Relaxed surfaces of SeTe3Sn4 (Pm-3m)

Miller indices refer to the conventional cell with roughly a = 6.2 Å. A slab's termination, or an adsorbate's site, needn't be the most stable one. Unless it was free, the lattice is the bulk crystal's, which may come from another functional.

A (100) slab (2 Se, 8 Sn and 6 Te atoms), relaxed in r2SCAN+rVV10 with the first 8 atoms held:
16
Lattice="6.2529 0 0 0 6.2529 0 0 0 23.6593" pbc="T T F"
Sn 0 0 10.266
Te 3.126 0 10.266
Te 0 3.126 10.266
Sn 3.126 3.126 10.266
Se 0 0 13.393
Sn 3.126 0 13.393
Sn 0 3.126 13.393
Te 3.126 3.126 13.393
Te 3.126 3.126 7.218
Sn 3.126 0 7.32
Sn 0 3.126 7.32
Se 0 0 7.491
Sn 0 0 16.139
Te 3.126 0 16.421
Te 0 3.126 16.421
Sn 3.126 3.126 16.368

A (110) slab (3 Se, 12 Sn and 9 Te atoms), relaxed in r2SCAN+rVV10 with the first 12 atoms held:
24
Lattice="6.2529 0 0 0 8.8429 0 0 0 27.5444" pbc="T T F"
Sn 0 2.211 11.561
Te 3.126 2.211 11.561
Sn 0 6.632 11.561
Te 3.126 6.632 11.561
Se 0 0 13.772
Sn 3.126 0 13.772
Te 0 4.421 13.772
Sn 3.126 4.421 13.772
Sn 0 2.211 15.983
Te 3.126 2.211 15.983
Sn 0 6.632 15.983
Te 3.126 6.632 15.983
Te 3.126 6.579 7.153
Sn 0 6.463 7.531
Sn 3.126 4.577 9.345
Sn 3.126 8.648 9.273
Te 0 8.824 9.28
Se 0 4.576 9.526
Se 0 4.576 18.018
Sn 3.126 4.577 18.199
Sn 3.126 8.648 18.272
Te 0 8.824 18.264
Sn 0 6.463 20.013
Te 3.126 6.579 20.392

A (310) slab (6 Se, 24 Sn and 18 Te atoms), relaxed in r2SCAN+rVV10 with the first 20 atoms held:
48
Lattice="6.2529 0 0 0 19.7733 0 0 0 26.144" pbc="T T F"
Sn 0 8.898 11.095
Te 3.126 8.898 11.095
Sn 0 18.785 11.095
Te 3.126 18.785 11.095
Te 0 5.932 12.083
Sn 3.126 5.932 12.083
Se 0 15.819 12.083
Sn 3.126 15.819 12.083
Sn 0 2.966 13.072
Te 3.126 2.966 13.072
Sn 0 12.853 13.072
Te 3.126 12.853 13.072
Te 0 0 14.061
Sn 3.126 0 14.061
Se 0 9.887 14.061
Sn 3.126 9.887 14.061
Sn 0 6.921 15.049
Te 3.126 6.921 15.049
Sn 0 16.807 15.049
Te 3.126 16.807 15.049
Te 3.126 1.068 7.147
Sn 0 0.956 7.533
Te 0 17.852 8.123
Sn 3.126 18.016 8.194
Sn 3.126 7.882 8.332
Se 0 7.867 8.484
Te 3.126 5.073 9.066
Sn 0 5.258 9.168
Te 3.126 14.904 9.189
Sn 0 14.911 9.494
Sn 3.126 1.924 9.921
Se 0 1.768 10.131
Te 0 11.889 10.173
Sn 3.126 12.06 10.222
Se 0 3.833 15.748
Sn 3.126 3.787 15.902
Te 0 13.835 16.124
Sn 3.126 13.874 16.312
Sn 0 1.211 16.776
Sn 0 10.538 16.778
Te 3.126 0.987 16.965
Te 3.126 10.755 17.04
Se 0 17.669 17.738
Sn 3.126 7.941 17.836
Te 0 7.781 17.902
Sn 3.126 17.648 17.897
Sn 0 15.155 18.762
Te 3.126 14.865 19.049

A (210) slab (4 Se, 16 Sn and 12 Te atoms), relaxed in r2SCAN+rVV10 with the first 16 atoms held:
32
Lattice="6.2529 0 0 0 13.9819 0 0 0 24.0673" pbc="T T F"
Sn 0 1.398 9.936
Te 3.126 1.398 9.936
Se 0 8.389 9.936
Sn 3.126 8.389 9.936
Sn 0 5.593 11.335
Te 3.126 5.593 11.335
Te 0 12.584 11.335
Sn 3.126 12.584 11.335
Se 0 2.796 12.733
Sn 3.126 2.796 12.733
Sn 0 9.787 12.733
Te 3.126 9.787 12.733
Sn 0 0 14.131
Te 3.126 0 14.131
Te 0 6.991 14.131
Sn 3.126 6.991 14.131
Te 3.126 7.157 7.22
Sn 3.126 0.006 7.361
Se 0 0.042 7.499
Sn 0 7.119 7.527
Te 0 4.325 8.505
Sn 3.126 4.517 8.509
Te 3.126 11.296 8.482
Sn 0 11.509 8.532
Sn 0 3.828 15.332
Se 0 11.022 15.305
Te 3.126 4.106 15.543
Sn 3.126 10.927 15.502
Sn 0 8.609 16.608
Sn 3.126 1.423 16.718
Te 0 1.267 16.83
Te 3.126 8.315 16.847
